Relaxed structures from a DFT study of the reaction Si2H6(g) → Si2H5* + H* (dissociative adsorption) at facing atoms of two dimer rows (bare Si and bare Si) on clean Si(001)-2×1

They can include metastable forms and reference structures, such as a clean host or a free molecule. Learned potentials proposed many of the starting structures, and made any amorphous part.

A slab (H38Si114), relaxed in r2SCAN+rVV10 with the first 64 atoms held:
152
Lattice="15.3748 0 0 0 15.3748 0 0 0 27.5" pbc="T T F"
H 1.922 0.789 6
H 5.766 0.789 6
H 9.609 0.789 6
H 13.453 0.789 6
H 1.922 3.055 6
H 5.766 3.055 6
H 9.609 3.055 6
H 13.453 3.055 6
H 1.922 4.633 6
H 5.766 4.633 6
H 9.609 4.633 6
H 13.453 4.633 6
H 1.922 6.899 6
H 5.766 6.899 6
H 9.609 6.899 6
H 13.453 6.899 6
H 1.922 8.476 6
H 5.766 8.476 6
H 9.609 8.476 6
H 13.453 8.476 6
H 1.922 10.742 6
H 5.766 10.742 6
H 9.609 10.742 6
H 13.453 10.742 6
H 1.922 12.32 6
H 5.766 12.32 6
H 9.609 12.32 6
H 13.453 12.32 6
H 1.922 14.586 6
H 5.766 14.586 6
H 9.609 14.586 6
H 13.453 14.586 6
Si 1.922 1.922 6.968
Si 5.766 1.922 6.968
Si 9.609 1.922 6.968
Si 13.453 1.922 6.968
Si 1.922 5.766 6.968
Si 5.766 5.766 6.968
Si 9.609 5.766 6.968
Si 13.453 5.766 6.968
Si 1.922 9.609 6.968
Si 5.766 9.609 6.968
Si 9.609 9.609 6.968
Si 13.453 9.609 6.968
Si 1.922 13.453 6.968
Si 5.766 13.453 6.968
Si 9.609 13.453 6.968
Si 13.453 13.453 6.968
Si 0 1.922 8.327
Si 3.844 1.922 8.327
Si 7.687 1.922 8.327
Si 11.531 1.922 8.327
Si 0 5.766 8.327
Si 3.844 5.766 8.327
Si 7.687 5.766 8.327
Si 11.531 5.766 8.327
Si 0 9.609 8.327
Si 3.844 9.609 8.327
Si 7.687 9.609 8.327
Si 11.531 9.609 8.327
Si 0 13.453 8.327
Si 3.844 13.453 8.327
Si 7.687 13.453 8.327
Si 11.531 13.453 8.327
Si 3.859 0 9.684
Si 7.622 0 9.681
Si 11.548 0 9.687
Si 15.313 0 9.685
Si 3.905 3.844 9.683
Si 7.671 3.844 9.685
Si 11.598 3.843 9.682
Si 15.36 3.842 9.686
Si 3.859 7.687 9.683
Si 7.623 7.687 9.68
Si 11.55 7.688 9.683
Si 15.31 7.687 9.68
Si 3.903 11.53 9.684
Si 7.67 11.53 9.687
Si 11.595 11.531 9.683
Si 15.357 11.533 9.684
Si 1.893 0 10.945
Si 9.576 0.001 10.939
Si 1.951 3.846 10.947
Si 9.643 3.844 10.938
Si 1.889 7.687 10.936
Si 9.58 7.69 10.934
Si 1.947 11.531 10.943
Si 9.641 11.53 10.942
Si 5.735 -0.001 11.14
Si 13.425 0 11.145
Si 5.792 3.846 11.14
Si 13.484 3.841 11.143
Si 5.737 7.687 11.138
Si 13.425 7.687 11.14
Si 5.791 11.527 11.142
Si 13.482 11.532 11.143
Si 1.927 1.923 12.272
Si 9.609 1.923 12.267
Si 1.925 5.769 12.265
Si 9.618 5.77 12.259
Si 1.918 9.609 12.259
Si 9.61 9.606 12.269
Si 1.924 13.453 12.271
Si 9.608 13.454 12.268
Si 5.763 1.923 12.546
Si 5.763 5.769 12.547
Si 13.466 5.764 12.547
Si 13.464 9.609 12.549
Si 5.763 13.45 12.547
Si 13.455 1.92 12.556
Si 5.759 9.604 12.551
Si 13.456 13.453 12.556
Si 0.112 1.816 13.806
Si 7.788 1.814 13.799
Si 3.744 2.033 13.809
Si 11.422 2.027 13.807
Si 3.726 5.677 13.785
Si 11.435 5.654 13.796
Si 0.115 5.89 13.805
Si 7.8 5.874 13.783
Si 0.114 9.484 13.806
Si 7.79 9.499 13.801
Si 3.714 9.699 13.776
Si 11.433 9.718 13.798
Si 3.741 13.339 13.807
Si 11.423 13.351 13.805
Si 0.112 13.554 13.809
Si 7.788 13.559 13.8
Si 2.869 -0.001 14.542
Si 10.525 0.001 14.538
Si 8.671 3.844 14.528
Si 0.988 3.855 14.524
Si 10.563 7.685 14.53
Si 0.994 11.516 14.527
Si 8.673 11.53 14.533
Si 2.913 7.689 14.695
Si 3.21 3.862 15.242
Si 8.336 7.679 15.246
Si 3.217 11.511 15.244
Si 0.646 -0.002 15.255
Si 8.298 0 15.262
Si 10.892 3.846 15.258
Si 0.592 7.685 15.316
Si 10.896 11.531 15.256
H 5.555 8.896 16.291
H 6.228 5.187 16.361
H 3.521 7.59 16.371
Si 4.826 7.939 17.15
Si 5.886 5.903 17.615
H 4.953 5.089 18.431
H 7.112 6.201 18.395
H 4.287 8.622 18.351

A slab (H38Si114), relaxed in r2SCAN+rVV10 with the first 64 atoms held:
152
Lattice="15.3748 0 0 0 15.3748 0 0 0 27.5" pbc="T T F"
H 1.922 0.789 6
H 5.766 0.789 6
H 9.609 0.789 6
H 13.453 0.789 6
H 1.922 3.055 6
H 5.766 3.055 6
H 9.609 3.055 6
H 13.453 3.055 6
H 1.922 4.633 6
H 5.766 4.633 6
H 9.609 4.633 6
H 13.453 4.633 6
H 1.922 6.899 6
H 5.766 6.899 6
H 9.609 6.899 6
H 13.453 6.899 6
H 1.922 8.476 6
H 5.766 8.476 6
H 9.609 8.476 6
H 13.453 8.476 6
H 1.922 10.742 6
H 5.766 10.742 6
H 9.609 10.742 6
H 13.453 10.742 6
H 1.922 12.32 6
H 5.766 12.32 6
H 9.609 12.32 6
H 13.453 12.32 6
H 1.922 14.586 6
H 5.766 14.586 6
H 9.609 14.586 6
H 13.453 14.586 6
Si 1.922 1.922 6.968
Si 5.766 1.922 6.968
Si 9.609 1.922 6.968
Si 13.453 1.922 6.968
Si 1.922 5.766 6.968
Si 5.766 5.766 6.968
Si 9.609 5.766 6.968
Si 13.453 5.766 6.968
Si 1.922 9.609 6.968
Si 5.766 9.609 6.968
Si 9.609 9.609 6.968
Si 13.453 9.609 6.968
Si 1.922 13.453 6.968
Si 5.766 13.453 6.968
Si 9.609 13.453 6.968
Si 13.453 13.453 6.968
Si 0 1.922 8.327
Si 3.844 1.922 8.327
Si 7.687 1.922 8.327
Si 11.531 1.922 8.327
Si 0 5.766 8.327
Si 3.844 5.766 8.327
Si 7.687 5.766 8.327
Si 11.531 5.766 8.327
Si 0 9.609 8.327
Si 3.844 9.609 8.327
Si 7.687 9.609 8.327
Si 11.531 9.609 8.327
Si 0 13.453 8.327
Si 3.844 13.453 8.327
Si 7.687 13.453 8.327
Si 11.531 13.453 8.327
Si 3.859 0 9.685
Si 7.626 -0.001 9.683
Si 11.547 0.001 9.686
Si 15.309 0 9.683
Si 3.907 3.843 9.68
Si 7.672 3.844 9.684
Si 11.593 3.843 9.683
Si 15.356 3.843 9.685
Si 3.86 7.688 9.685
Si 7.628 7.689 9.683
Si 11.549 7.687 9.685
Si 15.309 7.688 9.684
Si 3.908 11.531 9.68
Si 7.674 11.53 9.684
Si 11.597 11.531 9.68
Si 15.358 11.531 9.686
Si 1.889 0 10.941
Si 9.58 -0.001 10.944
Si 1.953 3.843 10.938
Si 9.638 3.842 10.944
Si 1.89 7.689 10.942
Si 9.584 7.69 10.943
Si 1.954 11.531 10.938
Si 9.644 11.529 10.939
Si 13.423 0.001 11.144
Si 5.793 3.841 11.137
Si 13.479 3.844 11.143
Si 5.738 7.69 11.14
Si 13.424 7.69 11.145
Si 5.793 11.531 11.137
Si 13.481 11.532 11.142
Si 5.737 15.373 11.14
Si 1.921 1.923 12.266
Si 9.605 1.921 12.271
Si 1.921 5.764 12.266
Si 9.606 5.766 12.267
Si 1.923 9.612 12.269
Si 9.614 9.608 12.266
Si 1.92 13.451 12.267
Si 9.609 13.451 12.262
Si 5.765 1.921 12.547
Si 5.762 5.764 12.54
Si 5.768 9.613 12.548
Si 5.767 13.45 12.546
Si 13.448 1.923 12.555
Si 13.45 5.765 12.552
Si 13.444 9.613 12.555
Si 13.444 13.453 12.55
Si 0.105 1.818 13.803
Si 7.787 1.805 13.807
Si 3.739 2.031 13.799
Si 11.418 2.027 13.807
Si 3.739 5.659 13.798
Si 11.42 5.664 13.803
Si 0.106 5.867 13.803
Si 7.784 5.866 13.793
Si 0.103 9.506 13.802
Si 7.811 9.514 13.774
Si 3.742 9.722 13.804
Si 11.42 9.738 13.818
Si 3.739 13.347 13.799
Si 11.416 13.337 13.803
Si 7.806 13.545 13.776
Si 0.101 13.559 13.802
Si 2.856 0.002 14.532
Si 1.001 3.843 14.536
Si 8.661 3.838 14.539
Si 2.86 7.69 14.532
Si 10.541 7.7 14.525
Si 0.989 11.533 14.54
Si 10.533 15.366 14.528
Si 8.603 11.53 14.694
Si 8.309 7.688 15.23
Si 8.309 15.353 15.245
Si 0.633 0 15.255
Si 3.227 3.845 15.263
Si 10.884 3.847 15.251
Si 0.637 7.687 15.25
Si 3.217 11.536 15.265
Si 10.922 11.545 15.31
H 7.822 11.731 16.267
H 6.178 10.009 16.65
Si 7.227 10.778 17.352
H 10.097 9.374 17.458
H 6.612 11.799 18.237
Si 8.966 9.595 18.382
H 8.416 8.31 18.875
H 9.416 10.425 19.529

A slab (H38Si114), relaxed in r2SCAN+rVV10 with the first 64 atoms held:
152
Lattice="15.3748 0 0 0 15.3748 0 0 0 27.5" pbc="T T F"
H 1.922 0.789 6
H 5.766 0.789 6
H 9.609 0.789 6
H 13.453 0.789 6
H 1.922 3.055 6
H 5.766 3.055 6
H 9.609 3.055 6
H 13.453 3.055 6
H 1.922 4.633 6
H 5.766 4.633 6
H 9.609 4.633 6
H 13.453 4.633 6
H 1.922 6.899 6
H 5.766 6.899 6
H 9.609 6.899 6
H 13.453 6.899 6
H 1.922 8.476 6
H 5.766 8.476 6
H 9.609 8.476 6
H 13.453 8.476 6
H 1.922 10.742 6
H 5.766 10.742 6
H 9.609 10.742 6
H 13.453 10.742 6
H 1.922 12.32 6
H 5.766 12.32 6
H 9.609 12.32 6
H 13.453 12.32 6
H 1.922 14.586 6
H 5.766 14.586 6
H 9.609 14.586 6
H 13.453 14.586 6
Si 1.922 1.922 6.968
Si 5.766 1.922 6.968
Si 9.609 1.922 6.968
Si 13.453 1.922 6.968
Si 1.922 5.766 6.968
Si 5.766 5.766 6.968
Si 9.609 5.766 6.968
Si 13.453 5.766 6.968
Si 1.922 9.609 6.968
Si 5.766 9.609 6.968
Si 9.609 9.609 6.968
Si 13.453 9.609 6.968
Si 1.922 13.453 6.968
Si 5.766 13.453 6.968
Si 9.609 13.453 6.968
Si 13.453 13.453 6.968
Si 0 1.922 8.327
Si 3.844 1.922 8.327
Si 7.687 1.922 8.327
Si 11.531 1.922 8.327
Si 0 5.766 8.327
Si 3.844 5.766 8.327
Si 7.687 5.766 8.327
Si 11.531 5.766 8.327
Si 0 9.609 8.327
Si 3.844 9.609 8.327
Si 7.687 9.609 8.327
Si 11.531 9.609 8.327
Si 0 13.453 8.327
Si 3.844 13.453 8.327
Si 7.687 13.453 8.327
Si 11.531 13.453 8.327
Si 3.87 0.001 9.691
Si 7.631 0.001 9.685
Si 3.901 3.843 9.679
Si 7.657 3.843 9.68
Si 11.574 3.845 9.689
Si 15.349 3.846 9.689
Si 3.868 7.686 9.687
Si 7.646 7.684 9.686
Si 11.568 7.689 9.674
Si 15.319 7.688 9.678
Si 3.9 11.533 9.678
Si 7.671 11.534 9.685
Si 11.586 11.531 9.688
Si 15.346 11.531 9.691
Si 11.549 15.372 9.682
Si 15.319 15.373 9.677
Si 1.896 -0.001 10.94
Si 9.588 -0.001 10.946
Si 1.947 3.844 10.94
Si 9.612 3.846 10.949
Si 1.896 7.688 10.94
Si 9.614 7.683 10.935
Si 1.946 11.534 10.937
Si 9.632 11.531 10.955
Si 5.78 3.837 11.139
Si 13.463 3.854 11.144
Si 5.754 7.68 11.138
Si 13.44 7.696 11.136
Si 5.787 11.541 11.13
Si 13.432 15.364 11.127
Si 5.749 0.008 11.155
Si 13.467 11.521 11.157
Si 1.922 1.921 12.266
Si 9.548 1.923 12.265
Si 1.92 5.766 12.27
Si 9.617 5.767 12.274
Si 1.915 9.613 12.262
Si 9.671 9.599 12.256
Si 1.922 13.452 12.268
Si 9.607 13.456 12.287
Si 13.473 1.914 12.521
Si 5.769 5.76 12.547
Si 13.443 5.779 12.55
Si 5.746 9.614 12.523
Si 5.786 1.93 12.572
Si 13.425 9.599 12.573
Si 5.766 13.451 12.554
Si 13.452 13.456 12.553
Si 7.794 9.607 13.73
Si 0.107 1.805 13.801
Si 7.813 1.933 13.837
Si 11.441 1.923 13.752
Si 3.741 2.025 13.796
Si 3.742 5.652 13.802
Si 7.807 5.679 13.78
Si 0.099 5.879 13.799
Si 11.427 5.91 13.823
Si 0.097 9.499 13.797
Si 11.395 9.572 13.834
Si 3.73 9.719 13.794
Si 3.737 13.342 13.806
Si 11.431 13.351 13.823
Si 0.107 13.557 13.804
Si 7.786 13.572 13.824
Si 2.853 -0.001 14.535
Si 0.973 3.844 14.529
Si 10.48 3.902 14.521
Si 2.853 7.684 14.523
Si 0.985 11.524 14.537
Si 8.743 11.574 14.541
Si 10.457 15.342 14.544
Si 8.691 7.663 14.687
Si 8.251 0.045 15.239
Si 3.197 3.836 15.249
Si 8.272 3.839 15.205
Si 10.95 11.484 15.199
Si 0.636 7.689 15.256
Si 10.986 7.723 15.303
Si 3.213 11.527 15.265
Si 0.629 15.37 15.265
H 5.724 8.293 15.888
H 7.996 7.575 16.353
Si 6.621 7.891 17
H 5.594 4.92 17.071
H 6.922 9.062 17.859
Si 5.935 5.938 18.091
H 4.733 6.29 18.889
H 7.021 5.471 18.982

A slab (H41Si114, net moment 1 μB), relaxed in r2SCAN+rVV10 with the first 64 atoms held:
155
Lattice="15.3748 0 0 0 15.3748 0 0 0 27.5" pbc="T T F"
H 1.922 0.789 6
H 5.766 0.789 6
H 9.609 0.789 6
H 13.453 0.789 6
H 1.922 3.055 6
H 5.766 3.055 6
H 9.609 3.055 6
H 13.453 3.055 6
H 1.922 4.633 6
H 5.766 4.633 6
H 9.609 4.633 6
H 13.453 4.633 6
H 1.922 6.899 6
H 5.766 6.899 6
H 9.609 6.899 6
H 13.453 6.899 6
H 1.922 8.476 6
H 5.766 8.476 6
H 9.609 8.476 6
H 13.453 8.476 6
H 1.922 10.742 6
H 5.766 10.742 6
H 9.609 10.742 6
H 13.453 10.742 6
H 1.922 12.32 6
H 5.766 12.32 6
H 9.609 12.32 6
H 13.453 12.32 6
H 1.922 14.586 6
H 5.766 14.586 6
H 9.609 14.586 6
H 13.453 14.586 6
Si 1.922 1.922 6.968
Si 5.766 1.922 6.968
Si 9.609 1.922 6.968
Si 13.453 1.922 6.968
Si 1.922 5.766 6.968
Si 5.766 5.766 6.968
Si 9.609 5.766 6.968
Si 13.453 5.766 6.968
Si 1.922 9.609 6.968
Si 5.766 9.609 6.968
Si 9.609 9.609 6.968
Si 13.453 9.609 6.968
Si 1.922 13.453 6.968
Si 5.766 13.453 6.968
Si 9.609 13.453 6.968
Si 13.453 13.453 6.968
Si 0 1.922 8.327
Si 3.844 1.922 8.327
Si 7.687 1.922 8.327
Si 11.531 1.922 8.327
Si 0 5.766 8.327
Si 3.844 5.766 8.327
Si 7.687 5.766 8.327
Si 11.531 5.766 8.327
Si 0 9.609 8.327
Si 3.844 9.609 8.327
Si 7.687 9.609 8.327
Si 11.531 9.609 8.327
Si 0 13.453 8.327
Si 3.844 13.453 8.327
Si 7.687 13.453 8.327
Si 11.531 13.453 8.327
Si 3.863 0.001 9.69
Si 15.313 0.002 9.68
Si 3.898 3.844 9.688
Si 7.671 3.844 9.692
Si 11.57 3.843 9.697
Si 15.349 3.842 9.692
Si 3.873 7.685 9.672
Si 7.637 7.69 9.677
Si 11.566 7.686 9.67
Si 15.329 7.685 9.67
Si 3.891 11.533 9.679
Si 7.66 11.531 9.677
Si 11.581 11.536 9.68
Si 15.356 11.533 9.683
Si 7.639 15.372 9.695
Si 11.54 15.372 9.698
Si 1.89 0.003 10.943
Si 1.909 7.685 10.924
Si 9.604 7.679 10.921
Si 9.622 11.547 10.937
Si 1.942 3.845 10.955
Si 9.618 3.835 10.985
Si 1.941 11.529 10.954
Si 9.583 15.368 10.987
Si 5.745 0.007 11.146
Si 13.433 0.013 11.138
Si 5.79 3.836 11.14
Si 13.465 3.83 11.147
Si 5.748 7.679 11.126
Si 13.448 7.673 11.116
Si 5.779 11.545 11.124
Si 13.473 11.547 11.128
Si 9.657 9.61 12.207
Si 1.926 1.919 12.282
Si 9.626 1.915 12.323
Si 1.955 5.778 12.258
Si 9.628 5.785 12.271
Si 1.961 9.596 12.253
Si 9.61 13.428 12.305
Si 1.923 13.457 12.276
Si 5.749 5.762 12.54
Si 13.436 5.762 12.535
Si 5.731 9.615 12.504
Si 13.471 9.605 12.494
Si 5.771 13.456 12.548
Si 13.463 13.469 12.54
Si 5.788 1.924 12.565
Si 13.441 1.917 12.576
Si 7.806 9.566 13.649
Si 0.115 9.567 13.744
Si 11.45 9.598 13.729
Si 0.105 1.804 13.819
Si 7.802 1.777 13.846
Si 3.755 2.025 13.806
Si 11.417 1.953 13.838
Si 3.725 5.713 13.795
Si 11.409 5.711 13.793
Si 0.108 5.801 13.751
Si 7.787 5.792 13.772
Si 3.726 9.669 13.794
Si 3.746 13.365 13.8
Si 11.44 13.495 13.781
Si 0.103 13.588 13.813
Si 7.786 13.601 13.822
Si 1.038 3.81 14.536
Si 8.716 3.794 14.547
Si 1.018 11.573 14.515
Si 2.863 0.01 14.553
Si 8.501 11.547 14.668
Si 10.688 0.01 14.936
Si 10.881 11.528 14.938
Si 0.791 7.686 14.999
Si 3.193 7.691 14.97
Si 8.462 7.72 14.964
Si 10.866 7.687 14.962
Si 3.251 3.863 15.227
Si 10.929 3.852 15.178
Si 3.226 11.525 15.212
Si 0.637 0.005 15.284
Si 8.309 15.359 15.335
H 0.222 7.694 16.377
H 3.692 7.697 16.38
H 11.361 7.737 16.371
H 5.8 10.761 16.369
H 8.138 11.308 16.387
H 11.238 11.476 16.387
Si 7.606 8.178 17.099
Si 7.037 10.456 17.132
H 6.315 7.49 17.374
H 8.551 7.899 18.211
H 7.024 11.147 18.446

A slab (H38Si114), relaxed in r2SCAN+rVV10 with the first 64 atoms held:
152
Lattice="15.3748 0 0 0 15.3748 0 0 0 27.5" pbc="T T F"
H 1.922 0.789 6
H 5.766 0.789 6
H 9.609 0.789 6
H 13.453 0.789 6
H 1.922 3.055 6
H 5.766 3.055 6
H 9.609 3.055 6
H 13.453 3.055 6
H 1.922 4.633 6
H 5.766 4.633 6
H 9.609 4.633 6
H 13.453 4.633 6
H 1.922 6.899 6
H 5.766 6.899 6
H 9.609 6.899 6
H 13.453 6.899 6
H 1.922 8.476 6
H 5.766 8.476 6
H 9.609 8.476 6
H 13.453 8.476 6
H 1.922 10.742 6
H 5.766 10.742 6
H 9.609 10.742 6
H 13.453 10.742 6
H 1.922 12.32 6
H 5.766 12.32 6
H 9.609 12.32 6
H 13.453 12.32 6
H 1.922 14.586 6
H 5.766 14.586 6
H 9.609 14.586 6
H 13.453 14.586 6
Si 1.922 1.922 6.968
Si 5.766 1.922 6.968
Si 9.609 1.922 6.968
Si 13.453 1.922 6.968
Si 1.922 5.766 6.968
Si 5.766 5.766 6.968
Si 9.609 5.766 6.968
Si 13.453 5.766 6.968
Si 1.922 9.609 6.968
Si 5.766 9.609 6.968
Si 9.609 9.609 6.968
Si 13.453 9.609 6.968
Si 1.922 13.453 6.968
Si 5.766 13.453 6.968
Si 9.609 13.453 6.968
Si 13.453 13.453 6.968
Si 0 1.922 8.327
Si 3.844 1.922 8.327
Si 7.687 1.922 8.327
Si 11.531 1.922 8.327
Si 0 5.766 8.327
Si 3.844 5.766 8.327
Si 7.687 5.766 8.327
Si 11.531 5.766 8.327
Si 0 9.609 8.327
Si 3.844 9.609 8.327
Si 7.687 9.609 8.327
Si 11.531 9.609 8.327
Si 0 13.453 8.327
Si 3.844 13.453 8.327
Si 7.687 13.453 8.327
Si 11.531 13.453 8.327
Si 3.862 -0.001 9.69
Si 11.54 -0.001 9.692
Si 15.309 0 9.681
Si 3.897 3.843 9.685
Si 7.666 3.843 9.685
Si 11.577 3.844 9.689
Si 15.356 3.843 9.687
Si 3.869 7.686 9.681
Si 7.638 7.688 9.683
Si 11.561 7.683 9.675
Si 15.322 7.686 9.678
Si 3.895 11.533 9.681
Si 7.669 11.535 9.681
Si 11.589 11.535 9.678
Si 15.36 11.533 9.684
Si 7.626 15.373 9.687
Si 1.889 0.001 10.94
Si 1.903 7.688 10.937
Si 9.602 7.686 10.933
Si 9.636 11.545 10.939
Si 1.944 3.848 10.956
Si 9.623 3.851 10.963
Si 1.946 11.529 10.955
Si 9.573 15.367 10.961
Si 5.789 3.837 11.137
Si 13.472 3.834 11.135
Si 5.75 7.686 11.135
Si 13.437 7.683 11.129
Si 5.785 11.542 11.126
Si 13.478 11.54 11.128
Si 13.423 15.373 11.141
Si 5.743 15.37 11.15
Si 9.672 9.611 12.225
Si 1.922 1.918 12.275
Si 9.603 1.922 12.279
Si 1.958 5.778 12.27
Si 9.632 5.784 12.28
Si 1.962 9.6 12.27
Si 9.603 13.446 12.297
Si 1.919 13.458 12.274
Si 5.749 5.759 12.54
Si 13.433 5.757 12.531
Si 5.749 9.624 12.521
Si 13.434 9.614 12.516
Si 13.445 13.453 12.55
Si 5.77 1.919 12.556
Si 13.454 1.917 12.553
Si 5.774 13.446 12.562
Si 0.088 9.572 13.749
Si 7.826 9.591 13.667
Si 0.106 1.803 13.814
Si 7.791 1.794 13.824
Si 3.742 2.024 13.808
Si 11.424 2.001 13.802
Si 3.731 5.706 13.803
Si 11.419 5.692 13.802
Si 0.094 5.796 13.759
Si 7.782 5.797 13.777
Si 3.738 9.675 13.8
Si 11.428 9.705 13.779
Si 11.43 13.319 13.822
Si 3.74 13.355 13.805
Si 7.802 13.527 13.832
Si 0.097 13.575 13.806
Si 2.852 0.003 14.546
Si 1.034 3.811 14.538
Si 8.715 3.801 14.549
Si 1.011 11.563 14.524
Si 10.54 15.343 14.536
Si 8.67 11.519 14.707
Si 0.812 7.689 14.94
Si 10.87 7.707 14.874
Si 3.211 7.691 14.97
Si 8.482 7.725 14.956
Si 10.93 3.84 15.226
Si 3.249 3.859 15.238
Si 3.22 11.522 15.223
Si 10.988 11.498 15.299
Si 0.626 15.373 15.275
Si 8.32 15.353 15.268
H 3.695 7.694 16.383
H 5.756 10.676 16.36
H 8.056 11.332 16.389
Si 7.646 8.172 17.1
Si 7.007 10.433 17.121
H 6.38 7.445 17.397
H 8.616 7.918 18.195
H 6.949 11.1 18.446
